Relaxed surfaces of NdSmO3 (R-3)

Miller indices refer to the conventional cell with roughly a = 5.9 Å, c = 15.4 Å. A slab's termination, or an adsorbate's site, needn't be the most stable one. Unless it was free, the lattice is the bulk crystal's, which may come from another functional.

A (01-12) slab (6 Nd, 18 O and 6 Sm atoms), relaxed in r2SCAN+rVV10:
30
Lattice="6.0235 0 0 0 6.188 0 0 0 26.6724" pbc="T T F"
O 2.079 0.863 7.914
O 0.889 3.957 7.892
Nd 2.9 4.913 8.092
Sm 0.127 1.852 8.158
O 4.752 0.164 8.957
O 4.288 3.211 9.003
Sm 3.063 1.516 9.923
Nd 5.979 4.66 9.957
O 0.858 2.241 10.246
O 2.217 5.336 10.258
O 3.863 1.074 12.057
O 5.127 4.176 12.105
Nd 6.019 1.918 12.378
Sm 3.015 5.043 12.393
O 1.275 0.216 13.346
O 1.737 3.364 13.326
Nd 3.016 1.662 14.295
Sm 6.021 4.726 14.28
O 5.172 2.507 14.615
O 3.908 5.592 14.568
O 2.153 1.339 16.426
O 0.795 4.433 16.414
Sm 5.972 2.065 16.75
Nd 3.056 5.109 16.715
O 4.747 0.369 17.67
O 4.283 3.417 17.716
Sm 2.885 1.729 18.514
Nd 0.112 4.856 18.58
O 0.932 2.718 18.758
O 2.123 5.811 18.78

A (11-20) slab (8 Nd, 24 O and 8 Sm atoms), relaxed in r2SCAN+rVV10:
40
Lattice="6.188 0 0 0.3245 8.6295 0 0 0 27.1081" pbc="T T F"
O 4.031 5.24 8.199
O 0.83 3.154 8.275
O 2.324 7.738 8.824
Nd 1.884 5.18 9.044
Nd 4.903 3.316 9.05
Sm 1.9 1.339 9.242
Sm 4.498 7.215 9.2
O 4.236 0.997 9.537
O 2.735 3.349 10.279
O 6.313 6.186 10.307
O 3.369 6.224 10.89
O 5.622 3.421 11.199
O 1.051 0.987 11.256
Nd 4.857 1.287 11.938
Nd 1.602 7.35 11.883
Sm 1.554 3.2 12.2
Sm 5.035 5.411 12.185
O 5.518 7.732 12.742
O 1.071 5.249 13.06
O 3.242 2.174 13.359
O 6.202 2.141 13.749
O 2.51 7.696 14.048
O 4.251 5.213 14.366
Sm 1.702 1.115 14.908
Sm 4.734 7.534 14.923
Nd 4.587 3.028 15.171
Nd 1.978 5.594 15.226
O 3.822 0.893 15.909
O 2.205 3.328 15.852
O 6.4 6.72 16.218
O 0.521 0.965 16.829
O 3.455 6.758 16.801
O 5.208 3.318 17.571
Sm 1.356 2.976 17.866
Sm 5.271 5.729 17.908
Nd 4.541 0.999 18.058
Nd 1.697 7.764 18.064
O 1.257 5.206 18.284
O 2.427 1.16 18.833
O 5.737 7.704 18.909

A (0001) slab (6 Nd, 18 O and 6 Sm atoms), relaxed in r2SCAN+rVV10:
30
Lattice="6.0235 0 0 -3.0118 5.2165 0 0 0 29.9776" pbc="T T F"
Nd 0 0 7.891
O 2.011 0.099 8.665
O 4.932 1.693 8.665
O 2.091 3.425 8.665
Sm 0 3.478 9.607
Sm 3.012 1.739 10.104
O 0.965 1.997 11.183
O -1.765 3.382 11.183
O 0.8 5.054 11.183
Nd 0 0 12.005
Nd 0 3.478 12.936
O 1.717 0.002 13.752
O 5.163 1.486 13.752
O 2.155 3.729 13.752
Sm 3.012 1.739 14.546
Sm 0 0 15.432
O 3.872 0.253 16.226
O 1.295 1.737 16.226
O 3.868 3.227 16.226
Nd 0 3.478 17.042
Nd 3.012 1.739 17.972
O -0.8 1.901 18.795
O 1.765 3.573 18.795
O -0.965 4.959 18.795
Sm 0 0 19.874
Sm 0 3.478 20.371
O 4.103 0.046 21.312
O 1 1.64 21.312
O 3.932 3.53 21.312
Nd 3.012 1.739 22.086
